Relaxed structures from a DFT study of interstitial O near the interface of amorphous Al2O3 on amorphous InGaZnO4

They can include metastable forms and reference structures, such as a clean host or a free molecule. Learned potentials proposed many of the starting structures, and made any amorphous part.

A periodic cell (Al52Ga20In20O159Zn20, charge +2), relaxed in r2SCAN:
271
Lattice="11 0 0 0 11 0 0 0 25.6374" pbc="T T T"
Ga 8.331 3.71 0.23
O 7.526 9.462 0.252
O 0.309 9.947 0.273
In 2.52 3.834 0.439
O 5.639 7.136 0.604
Zn 3.55 0.512 0.692
Zn 6.95 0.254 0.766
Ga 5.673 5.222 0.856
O 9.172 5.282 0.862
In 9.4 9.127 1.006
O 5.793 3.197 1.139
In 0.084 6.152 1.086
In 3.593 7.541 1.106
O 1.433 7.752 1.165
O 3.855 5.265 1.416
Zn 10.876 2.946 1.621
O 3.062 2.172 1.675
O 8.97 2.698 1.668
O 3.342 9.801 1.656
O 0.344 1.021 1.752
Zn 1.441 9.66 1.897
O 0.942 4.458 2.159
O 6.764 5.524 2.442
O 8.712 10.652 2.439
O 5.837 0.378 2.456
O 9.545 7.623 2.51
Ga 5.731 2.226 2.639
Zn 8.676 5.826 2.685
Ga 10.286 0.343 3.075
O 4.211 7.547 3.149
Zn 4.116 4.774 3.305
Ga 2.734 2.007 3.462
O 0.308 9.759 3.526
Zn 8.76 2.905 3.571
In 4.224 9.81 3.56
O 6.024 5.167 3.677
O 0.822 6.718 3.703
O 4.452 2.807 3.916
O 7.018 2.292 3.987
O 9.641 4.613 3.98
Ga 0.865 4.85 4.024
Ga 10.565 8.039 4.005
In 7.293 10.89 4.128
O 2.861 0.349 4.184
Zn 2.642 7.14 4.252
O 1.484 2.99 4.379
In 5.995 7.192 4.436
O 6.011 9.262 4.402
O 9.964 1.449 4.521
O 2.812 5.221 4.635
O 7.952 6.86 5.126
O 2.871 8.83 5.127
Zn 1.531 10.208 5.051
Ga 5.627 2.399 5.486
O 8.691 10.015 5.47
Zn 0.148 2.676 5.733
O 10.554 8.062 5.827
O 6.371 0.763 5.875
In 8.989 5.168 5.875
O 0.426 4.877 6.001
O 4.875 6.806 6.158
O 6.229 4.032 6.329
In 2.662 4.029 6.353
In 9.692 0.438 6.538
O 4.056 2.342 6.567
O 7.616 3.783 6.722
In 8.594 8.246 6.681
O 0.767 10.733 6.756
Zn 0.321 6.601 6.899
In 3.788 8.327 6.959
Zn 2.719 0.918 7.139
O 9.793 2.493 7.14
O 1.483 2.516 7.232
Zn 5.399 5.516 7.437
O 4.05 10.381 7.363
O 9.332 6.309 7.602
O 1.721 7.722 7.669
In 6.265 10.805 7.682
O 6.933 8.772 7.812
O 3.817 4.53 8.029
Ga 0.783 9.34 7.989
O 8.345 0.335 8.177
In 8.045 2.476 8.471
Ga 4.327 2.744 8.522
O 6.026 1.947 8.6
O 10.08 9.049 8.656
In 0.158 3.058 8.838
O 3.302 1.18 9.133
O 4.241 8.281 9.064
Zn 8.335 5.565 9.178
O 6.177 5.864 9.2
Ga 3.846 10.193 9.305
O 1.942 9.76 9.41
O 9.217 3.871 9.538
O 10.889 1.111 9.555
Zn 2.264 7.566 9.631
In 6.322 8.151 9.718
O 5.668 10.428 9.802
O 1.607 3.912 10.015
Zn 1.611 0.555 10.116
In 9.301 10.949 10.087
Ga 9.987 7.928 10.194
O 8.277 7.171 10.312
O 4.512 3.409 10.358
Ga 4.8 5.245 10.389
O 0.483 6.921 10.385
Zn 6.025 1.325 10.534
O 7.997 1.534 10.569
O 3.311 6.388 10.712
Ga 2.841 3.032 11.181
O 9.785 9.391 11.35
In 1.131 5.311 11.626
O 2.149 1.428 11.694
In 9.097 2.808 11.804
O 3.402 9.362 11.781
O 5.918 8.501 11.944
O 5.503 5.941 12
Ga 4.253 7.513 11.957
Zn 7.583 6.333 12.091
O 5.176 1.236 12.226
O 10.883 3.66 12.251
O 8.104 4.555 12.401
Zn 4.992 10.341 12.416
O 2.82 4.282 12.502
O 10.076 1.02 12.737
Ga 0.9 1.253 13.024
Ga 9.823 8.994 13.168
O 8.321 7.8 13.261
Ga 2.293 9.109 13.29
Zn 4.322 4.915 13.449
O 0.553 8.272 13.407
O 3.277 7.349 13.472
O 0.514 5.618 13.636
Ga 5.9 2.045 13.672
O 7.765 2.185 13.71
Ga 6.703 8.47 13.802
O 1.533 10.744 13.865
O 5.852 3.851 13.991
Al 0.024 3.988 14.068
Al 7.722 4.072 14.061
O 6.236 10.217 14.057
O 0.959 2.503 14.317
Al 0.625 6.99 14.654
O 9.51 9.956 14.673
In 9.29 1.079 14.802
O 9.4 3.77 14.842
O 7.464 5.603 15.022
O 3.14 9.248 15.058
O 5.733 7.625 15.215
O 4.131 5.71 15.331
Al 3.652 7.523 15.31
O 5.301 1.467 15.358
O 10.212 7.253 15.65
Al 1.965 10.449 15.607
O 1.982 6.784 15.708
Al 6.163 10.949 15.672
O 3.065 3.416 15.805
Al 5.829 5.71 15.828
O 0.652 4.27 16.047
Al 1.404 2.522 16.064
Al 2.442 5.06 16.069
Al 8.639 6.509 16.055
O 7.8 0.338 16.215
Al 9.85 8.988 16.166
O 2.256 1.003 16.286
Al 4.587 2.777 16.401
O 8.178 8.26 16.358
O 0.524 9.656 16.352
O 10.533 1.873 16.472
Al 9.811 3.573 16.669
O 5.749 4.111 16.756
O 5.532 9.759 16.794
Al 6.514 8.232 16.938
O 8.072 2.809 17.244
O 8.923 5.147 17.185
O 3.955 7.675 17.281
O 6.648 6.401 17.363
Al 7.278 4.323 17.617
O 2.758 10.182 17.702
Al 7.888 1.156 17.78
O 2.513 5.22 17.838
O 4.298 1.948 17.917
Al 4.204 9.313 17.859
O 1.541 2.583 18.042
Al 2.644 1.061 18.128
Al 1.026 9.592 18.059
Al 2.738 6.88 18.331
O 10.321 3.517 18.495
O 10.169 9.095 18.467
Al 10.886 1.788 18.625
Al 1.162 4.304 18.64
O 1.38 7.959 18.571
O 6.479 0.532 18.655
O 9.321 0.81 18.745
O 6.742 8.505 18.718
O 0.87 0.201 18.819
O 0.128 5.748 18.898
Al 7.208 6.792 19.145
Al 9.462 5.052 19.205
O 7.466 4.744 19.325
O 8.948 6.842 19.318
Al 10.701 7.441 19.263
Al 5.111 1.518 19.462
O 4.56 9.347 19.645
Al 9.486 10.29 19.626
Al 6.389 9.97 19.796
O 3.343 0.898 19.885
O 3.475 6.737 19.935
O 1.904 4.229 20.331
O 0.453 1.913 20.435
O 5.98 2.802 20.447
O 5.963 6.394 20.358
O 8.007 10.165 20.506
Al 0.982 0.198 20.702
Al 4.853 7.766 20.741
Al 6.16 4.623 20.764
O 5.571 0.35 20.89
O 9.763 4.721 20.943
O 2.084 9.761 20.854
Al 3.765 10.483 20.947
Al 2.963 5.47 21.046
O 0.102 7.487 21
O 10.46 10.345 21.057
Al 1.32 2.988 21.462
O 6.21 8.779 21.477
O 4.394 4.576 21.638
Al 6.583 1.647 21.792
Al 0.064 5.779 21.804
Al 1.677 8.167 21.759
O 3.621 8.214 22.015
O 1.832 6.276 22.136
Al 7.617 9.601 22.133
O 8.258 2.289 22.204
Al 8.872 4.097 22.341
O 7.217 4.825 22.268
O 1 0.473 22.528
O 2.708 2.452 22.506
O 0.447 3.962 22.609
Al 10.626 10.229 22.85
O 3.874 10.919 22.774
Al 4.157 3.369 22.91
O 7.027 0.094 23.031
O 9.085 9.06 22.995
O 5.607 2.361 23.131
O 9.871 5.919 23.154
Al 2.474 0.848 23.303
O 0.803 8.873 23.277
O 5.062 6.412 23.624
Al 4.157 7.875 23.634
Al 6.631 5.753 23.652
Al 5.367 10.803 23.743
Al 8.657 1.63 23.826
Al 9.324 7.448 23.776
O 9.306 3.481 24.142
O 10 0.504 24.193
O 7.615 7.147 24.208
O 5.364 9.098 24.244
Al 0.069 3.998 24.291
O 4.086 3.488 24.691
O 2.854 8.035 24.79
O 2.145 0.592 24.982
Al 5.709 2.568 25.009
O 6.736 4.574 25.035
Al 1.08 8.443 25.01
O 7.506 1.924 25.178
O 1.097 5.15 25.151
O 10.319 7.704 25.237
Al 6.551 8.192 25.188
O 5.201 0.763 25.256
O 0.545 2.629 25.354
Al 0.427 0.78 25.501

A periodic cell (Al52Ga20In20O159Zn20, charge +2), relaxed in r2SCAN:
271
Lattice="11 0 0 0 11 0 0 0 25.6374" pbc="T T T"
O 7.489 9.472 0.22
Ga 8.254 3.698 0.306
O 0.251 9.896 0.262
In 2.483 3.866 0.452
Zn 6.89 0.255 0.675
Zn 3.518 0.493 0.684
O 5.658 7.161 0.705
Ga 5.725 5.268 0.998
In 9.339 9.092 1.002
O 8.893 5.281 1.138
In 10.873 6.121 1.146
In 3.516 7.464 1.078
O 5.831 3.193 1.153
O 1.336 7.675 1.151
O 3.831 5.256 1.37
O 8.999 2.601 1.634
Zn 10.893 2.881 1.616
O 3.293 9.769 1.622
O 3.086 2.182 1.677
O 0.371 0.969 1.764
Zn 1.407 9.578 1.869
O 0.858 4.442 2.158
O 5.77 0.323 2.371
O 8.735 10.61 2.433
O 9.502 7.581 2.508
Ga 5.716 2.156 2.6
O 6.258 5.391 2.866
Zn 8.4 5.794 2.983
Ga 10.312 0.265 3.071
O 4.093 7.523 3.111
Zn 4.271 4.766 3.258
Ga 2.763 2.001 3.456
Zn 8.768 2.832 3.521
In 4.21 9.764 3.505
O 0.356 9.721 3.551
O 0.786 6.687 3.744
O 7.059 2.111 3.91
O 4.521 2.811 3.924
Ga 0.765 4.814 4.013
Ga 10.544 8.027 3.97
In 7.229 10.823 4.036
O 9.667 4.46 4.069
O 2.915 0.346 4.186
In 5.95 7.076 4.183
O 6.04 9.131 4.176
Zn 2.596 7.104 4.276
O 1.494 2.969 4.373
O 2.922 5.202 4.521
O 9.984 1.302 4.586
O 7.914 6.543 4.938
Zn 1.608 10.219 5.092
O 2.921 8.803 5.161
O 8.539 9.873 5.367
Ga 5.689 2.339 5.468
Zn 0.14 2.495 5.706
O 6.121 0.588 5.782
O 10.429 8.08 5.784
O 6.998 3.675 5.926
In 8.974 4.809 6.025
O 0.548 4.912 5.992
O 5.128 6.891 6.117
In 2.593 4.021 6.206
In 9.677 0.157 6.445
In 8.408 8.033 6.448
O 4.225 2.678 6.66
O 0.709 10.653 6.742
Zn 0.275 6.655 6.765
O 9.669 2.948 7.002
In 3.836 8.301 6.97
O 1.484 2.436 7.146
O 7.009 4.221 7.324
Zn 2.839 0.994 7.376
Zn 5.807 5.819 7.481
O 9.271 6.264 7.513
O 1.693 7.748 7.646
O 3.986 10.403 7.586
In 6.205 10.782 7.697
O 3.033 5.426 7.759
O 7.044 8.803 7.819
O 8.41 0.424 8.041
Ga 0.874 9.36 8.087
O 4.253 4.852 8.344
In 8.091 2.517 8.477
O 6.101 1.831 8.576
Ga 4.547 2.869 8.56
In 0.193 3.199 8.751
O 10.184 9.148 8.792
O 4.41 8.104 8.997
O 3.253 1.703 9.228
Zn 2.228 6.651 9.239
Zn 8.491 5.626 9.257
O 6.416 5.998 9.342
O 10.892 1.254 9.449
O 1.984 9.948 9.43
O 9.27 3.881 9.595
Ga 3.835 9.775 9.626
In 6.51 8.182 9.761
O 1.667 4.042 9.932
O 5.666 10.353 9.853
Zn 1.632 0.714 10.031
In 9.419 10.939 9.993
O 0.509 6.762 10.327
Ga 10.158 7.974 10.287
O 4.799 3.457 10.395
Ga 4.976 5.298 10.407
O 8.45 7.229 10.396
Zn 6.087 1.269 10.535
O 8.063 1.479 10.521
O 3.423 6.358 10.693
Ga 2.976 3.007 10.968
O 9.9 9.459 11.4
O 2.152 1.502 11.646
O 3.508 9.385 11.643
In 1.175 5.238 11.686
In 9.128 2.787 11.785
Ga 4.317 7.49 11.925
O 5.985 8.5 11.97
O 5.572 5.967 12.076
Zn 7.688 6.348 12.127
O 5.216 1.217 12.217
O 10.906 3.641 12.288
O 2.904 4.201 12.391
O 8.141 4.545 12.396
Zn 5.115 10.325 12.414
O 10.106 1.033 12.748
Ga 0.934 1.315 12.98
Ga 2.331 9.13 13.217
Ga 9.867 9.054 13.205
O 8.386 7.822 13.298
Zn 4.348 4.857 13.401
O 3.288 7.43 13.412
O 0.587 8.286 13.398
Ga 5.925 2.035 13.664
O 7.789 2.179 13.693
O 0.565 5.609 13.672
Ga 6.756 8.462 13.828
O 1.59 10.768 13.78
O 5.879 3.837 13.995
Al 0.032 3.987 14.108
Al 7.737 4.067 14.051
O 6.291 10.215 14.07
O 0.956 2.493 14.342
Al 0.642 7.017 14.656
O 9.541 9.977 14.727
In 9.316 1.092 14.805
O 9.401 3.771 14.859
O 7.478 5.615 15.001
O 3.176 9.282 15.018
O 5.738 7.629 15.208
O 5.306 1.464 15.347
O 4.134 5.724 15.263
Al 3.67 7.55 15.277
Al 1.981 10.474 15.535
O 2.01 6.81 15.692
O 10.238 7.268 15.669
Al 6.182 10.957 15.676
O 3.071 3.428 15.795
Al 5.829 5.718 15.792
Al 2.456 5.077 16.05
Al 8.658 6.519 16.035
Al 1.414 2.531 16.077
O 0.659 4.279 16.051
O 7.808 0.369 16.218
Al 9.87 9.001 16.233
O 2.262 1.004 16.274
O 8.176 8.258 16.344
O 0.577 9.661 16.314
Al 4.595 2.784 16.382
O 10.532 1.884 16.496
Al 9.794 3.578 16.684
O 5.742 4.126 16.73
O 5.547 9.762 16.787
Al 6.517 8.227 16.934
O 8.918 5.164 17.181
O 8.059 2.838 17.262
O 3.957 7.688 17.268
O 6.633 6.397 17.355
Al 7.258 4.36 17.611
O 2.791 10.209 17.723
Al 7.88 1.18 17.783
O 2.513 5.234 17.822
O 4.307 1.968 17.905
Al 4.222 9.32 17.855
O 1.548 2.59 18.037
Al 1.068 9.618 18.018
Al 2.659 1.075 18.119
Al 2.731 6.896 18.313
O 10.142 9.112 18.369
O 10.324 3.529 18.492
O 1.371 7.982 18.546
O 6.471 0.545 18.648
Al 10.881 1.791 18.608
Al 1.152 4.318 18.618
O 9.31 0.82 18.744
O 6.724 8.508 18.714
O 0.86 0.201 18.805
O 0.118 5.768 18.859
Al 7.193 6.795 19.146
Al 9.452 5.072 19.182
Al 10.695 7.456 19.219
O 7.449 4.777 19.322
O 8.939 6.867 19.298
Al 5.113 1.543 19.458
O 4.551 9.359 19.648
Al 9.47 10.285 19.592
Al 6.374 9.985 19.788
O 3.341 0.931 19.874
O 3.442 6.75 19.93
O 1.858 4.245 20.329
O 0.433 1.906 20.423
O 5.938 6.411 20.362
O 5.976 2.826 20.451
O 7.996 10.157 20.49
Al 0.959 0.193 20.689
Al 4.825 7.78 20.742
Al 6.141 4.642 20.777
O 5.564 0.375 20.881
O 9.746 4.737 20.913
O 2.082 9.774 20.851
Al 3.756 10.519 20.926
Al 2.925 5.483 21.042
O 0.093 7.505 20.959
O 10.448 10.314 21.026
Al 1.266 3 21.455
O 6.175 8.796 21.485
O 4.355 4.593 21.645
Al 6.574 1.678 21.812
Al 0.019 5.809 21.773
Al 1.653 8.175 21.751
O 3.584 8.188 22.021
O 1.78 6.269 22.138
Al 7.582 9.624 22.124
O 8.25 2.338 22.244
O 7.183 4.852 22.29
Al 8.874 4.184 22.367
O 0.961 0.459 22.519
O 2.652 2.459 22.504
O 0.358 3.94 22.616
O 3.845 10.933 22.75
Al 10.593 10.22 22.834
Al 4.107 3.375 22.908
O 6.976 0.103 23.02
O 9.045 9.074 22.983
O 5.579 2.404 23.125
O 9.765 5.939 23.077
Al 2.434 0.844 23.295
O 0.75 8.845 23.272
Al 4.103 7.873 23.645
Al 6.572 5.747 23.689
O 5.008 6.417 23.693
Al 9.246 7.456 23.748
Al 5.325 10.8 23.73
Al 8.666 1.688 23.858
O 9.977 0.514 24.194
O 9.279 3.524 24.229
O 7.553 7.155 24.21
Al 0.057 3.924 24.313
O 5.295 9.102 24.268
O 4.019 3.465 24.689
O 2.785 7.994 24.788
O 2.12 0.528 24.968
Al 5.667 2.604 25.003
Al 1.003 8.372 25.008
O 6.68 4.592 25.079
O 5.155 0.784 25.226
O 7.466 1.933 25.171
O 0.954 5.139 25.202
O 10.228 7.65 25.225
Al 6.494 8.192 25.204
O 0.57 2.573 25.353
Al 0.412 0.724 25.499

A periodic cell (Al52Ga20In20O159Zn20, charge +2), relaxed in r2SCAN:
271
Lattice="11 0 0 0 11 0 0 0 25.6374" pbc="T T T"
Ga 8.298 3.669 0.243
O 7.545 9.462 0.249
O 0.286 9.908 0.275
In 2.528 3.877 0.455
Zn 6.886 0.226 0.67
Zn 3.544 0.483 0.672
O 5.686 7.155 0.654
O 8.994 5.279 0.935
Ga 5.759 5.275 0.983
In 9.397 9.091 1.042
In 10.955 6.122 1.114
In 3.576 7.489 1.095
O 1.396 7.691 1.138
O 5.868 3.201 1.154
O 3.884 5.263 1.423
O 3.085 2.168 1.623
O 9.006 2.63 1.63
Zn 10.903 2.888 1.624
O 3.357 9.757 1.621
O 0.388 0.975 1.771
Zn 1.466 9.604 1.863
O 0.931 4.431 2.138
O 5.821 0.29 2.376
O 9.579 7.508 2.496
O 8.812 10.548 2.542
Ga 5.819 2.122 2.575
Zn 8.401 5.743 2.731
O 6.383 5.483 2.845
Ga 10.376 0.292 3.132
O 4.268 7.549 3.12
Zn 4.43 4.784 3.3
Ga 2.814 1.993 3.406
Zn 8.808 2.821 3.545
O 0.399 9.7 3.529
In 4.329 9.8 3.488
O 0.976 6.702 3.671
O 4.558 2.798 3.834
O 7.106 2.071 3.914
O 9.518 4.571 3.924
Ga 10.659 7.963 3.939
Ga 1.116 4.849 3.956
O 2.97 0.347 4.144
In 7.407 10.838 4.185
Zn 2.767 7.141 4.284
In 6.083 7.143 4.311
O 6.114 9.223 4.341
O 1.619 2.99 4.373
O 10.062 1.436 4.55
O 3.019 5.2 4.567
Zn 1.639 10.197 5.016
O 2.994 8.843 5.121
O 7.976 6.864 5.163
Ga 5.592 2.254 5.41
O 8.777 10.093 5.642
Zn 0.159 2.701 5.671
O 6.201 4.073 5.676
O 10.581 7.963 5.744
In 9.19 5.26 5.799
O 6.408 0.71 5.901
O 0.533 4.89 5.867
O 5.007 6.789 6.104
O 7.442 3.888 6.317
In 2.752 3.984 6.278
O 4.074 2.278 6.525
In 8.686 8.263 6.718
O 0.88 10.732 6.733
In 9.79 0.485 6.754
Zn 0.464 6.602 6.855
In 3.947 8.332 6.929
Zn 2.724 0.891 7.119
O 9.707 2.624 7.115
O 1.471 2.543 7.178
O 4.127 10.384 7.374
Zn 5.501 5.561 7.476
O 9.529 6.255 7.572
O 1.841 7.716 7.616
O 7.225 4.395 7.704
In 6.36 10.806 7.746
O 6.977 8.762 7.834
O 3.921 4.495 7.935
Ga 0.869 9.311 7.942
O 8.402 0.37 8.36
Ga 4.36 2.735 8.499
O 10.154 8.932 8.491
O 6.033 1.902 8.59
In 8.055 2.497 8.593
In 0.197 3.101 8.797
O 3.306 1.202 9.095
Zn 8.498 5.562 9.111
O 4.239 8.282 9.065
O 10.901 1.081 9.346
O 6.045 6.013 9.334
Ga 3.864 10.185 9.284
O 1.962 9.769 9.397
O 9.332 3.865 9.636
Zn 2.303 7.568 9.604
In 6.325 8.15 9.732
O 5.658 10.426 9.863
Zn 1.609 0.588 10.023
O 1.636 3.931 10.005
Ga 10.015 7.952 10.097
O 4.521 3.415 10.345
O 8.328 7.136 10.255
In 9.384 0.186 10.433
O 0.512 6.947 10.363
Zn 5.969 1.353 10.547
Ga 4.766 5.261 10.455
O 7.919 1.684 10.656
O 3.257 6.383 10.771
Ga 2.85 3.028 11.162
O 9.783 9.367 11.299
O 2.137 1.419 11.633
In 1.19 5.354 11.629
In 9.113 2.994 11.767
O 3.411 9.354 11.797
Zn 7.543 6.389 12.042
Ga 4.238 7.509 12.001
O 5.923 8.474 11.971
O 5.454 5.932 12.088
O 5.165 1.237 12.259
O 10.932 3.695 12.273
O 10.086 1.01 12.429
O 8.089 4.641 12.444
Zn 5.008 10.335 12.394
O 2.828 4.233 12.523
Ga 0.88 1.248 12.944
Ga 9.816 8.963 13.118
O 8.31 7.812 13.254
Ga 2.281 9.121 13.284
O 0.541 8.279 13.406
Zn 4.324 4.87 13.481
O 3.232 7.362 13.498
O 0.559 5.63 13.645
Ga 5.943 2.023 13.687
O 7.818 2.198 13.716
Ga 6.695 8.475 13.823
O 1.495 10.756 13.835
O 5.872 3.823 14.013
Al 0.03 4.012 14.088
Al 7.713 4.109 14.086
O 6.242 10.229 14.068
O 0.795 2.408 14.323
O 9.512 10.011 14.587
Al 0.623 7.005 14.659
In 9.293 1.113 14.814
O 9.389 3.823 14.852
O 7.433 5.631 15.043
O 3.1 9.266 15.065
O 5.707 7.643 15.229
O 4.111 5.718 15.334
Al 3.622 7.539 15.322
O 5.321 1.476 15.376
O 10.183 7.282 15.619
Al 1.92 10.467 15.588
O 1.959 6.796 15.739
Al 6.165 10.953 15.688
O 3.043 3.409 15.765
Al 5.803 5.745 15.851
O 0.651 4.266 15.998
Al 1.371 2.518 16.055
Al 2.431 5.062 16.06
Al 8.619 6.532 16.061
Al 9.814 9.027 16.088
O 7.813 0.333 16.225
O 2.228 1.01 16.276
O 8.154 8.3 16.326
O 0.47 9.694 16.344
Al 4.574 2.791 16.392
O 10.493 1.888 16.49
Al 9.775 3.59 16.676
O 5.718 4.141 16.771
O 5.509 9.774 16.803
Al 6.5 8.257 16.95
O 8.043 2.83 17.236
O 8.906 5.169 17.189
O 3.938 7.684 17.282
O 6.643 6.43 17.372
Al 7.253 4.346 17.626
O 2.723 10.193 17.699
Al 7.875 1.173 17.785
O 2.497 5.216 17.831
O 4.27 1.965 17.908
Al 4.169 9.327 17.856
O 1.516 2.597 18.029
Al 2.618 1.071 18.124
Al 0.984 9.607 18.056
Al 2.71 6.884 18.321
O 10.304 3.535 18.488
O 10.161 9.114 18.504
O 6.457 0.554 18.643
Al 10.864 1.804 18.636
O 1.359 7.972 18.551
Al 1.149 4.313 18.651
O 6.74 8.529 18.723
O 0.848 0.221 18.818
O 9.299 0.834 18.761
O 0.116 5.763 18.889
Al 9.448 5.07 19.208
Al 7.197 6.814 19.158
O 7.452 4.766 19.33
O 8.936 6.857 19.322
Al 10.689 7.459 19.263
Al 5.09 1.54 19.455
O 4.54 9.361 19.639
Al 9.464 10.309 19.639
Al 6.367 9.993 19.796
O 3.323 0.915 19.875
O 3.445 6.748 19.93
O 1.885 4.24 20.336
O 0.435 1.928 20.436
O 5.964 2.824 20.438
O 5.94 6.412 20.357
O 7.982 10.188 20.509
Al 0.959 0.208 20.706
Al 4.827 7.782 20.738
Al 6.142 4.641 20.773
O 2.063 9.772 20.849
O 5.552 0.374 20.88
O 9.76 4.721 20.934
Al 3.743 10.502 20.935
O 0.095 7.494 20.998
Al 2.942 5.486 21.051
O 10.437 10.361 21.069
Al 1.3 2.998 21.469
O 6.181 8.8 21.475
O 4.372 4.593 21.642
Al 6.575 1.675 21.788
Al 0.044 5.79 21.805
Al 1.659 8.176 21.763
O 3.598 8.221 22.015
O 1.81 6.281 22.147
Al 7.594 9.614 22.131
O 8.249 2.32 22.21
O 7.191 4.845 22.28
Al 8.867 4.155 22.363
O 0.983 0.479 22.528
O 2.687 2.457 22.508
O 0.427 3.968 22.62
O 3.856 10.927 22.757
Al 4.133 3.38 22.91
Al 10.608 10.231 22.858
O 7.005 0.108 23.02
O 9.06 9.066 22.988
O 5.594 2.392 23.119
O 9.798 5.925 23.109
Al 2.456 0.849 23.304
O 0.779 8.865 23.281
O 5.033 6.431 23.642
Al 4.139 7.895 23.635
Al 6.592 5.755 23.675
Al 5.347 10.817 23.721
Al 8.66 1.645 23.819
Al 9.283 7.452 23.762
O 9.987 0.499 24.193
O 9.303 3.488 24.166
O 7.583 7.155 24.2
Al 0.076 3.931 24.307
O 5.349 9.117 24.257
O 4.059 3.487 24.688
O 2.835 8.021 24.789
O 2.135 0.533 24.973
Al 5.699 2.617 24.999
Al 1.051 8.395 25.011
O 6.694 4.582 25.054
O 5.181 0.79 25.223
O 7.488 1.925 25.154
O 1.016 5.132 25.183
O 10.275 7.671 25.228
Al 6.545 8.204 25.192
O 0.562 2.577 25.354
Al 0.428 0.737 25.511
